Relaxed point defects in ZnSi4Ru3Rh2 (C2/m)

Each is one defect in a periodic cell, named by the atoms that it adds and removes. Nearby atoms may have rearranged, and its site needn't be the most stable one. Unless it was free, the lattice is the bulk crystal's, which may come from another functional.

One interstitial H atom (HRh4Ru6Si8Zn2), relaxed in r2SCAN with the lattice free:
21
Lattice="-1.8436 6.0006 10.6521 6.0074 -8.9305 -10.5938 -1.8509 11.8498 10.7374" pbc="T T T"
Si 3.931 -3.096 -4.264
Rh 3.896 -1.66 -2.356
Ru 2.115 -1.222 -0.053
Ru 2.297 1.736 0.362
Rh 0.058 1.485 2.106
Zn 2.191 0.047 2.211
Si 2.178 3.058 2.333
Ru 2.079 1.556 4.289
Si 0.041 2.951 4.304
Ru 2.225 4.421 4.457
Ru -0.05 4.413 6.277
Si 2.151 5.91 6.489
Ru 0.114 7.279 6.453
Si 0.087 5.803 8.403
Zn 0.025 8.771 8.614
Rh 2.164 7.32 8.735
H -0.664 7.601 9.831
Si -1.733 6.204 10.537
Si -1.771 9.14 10.884
Rh -1.682 10.427 13.041
Si -1.74 11.917 15.032
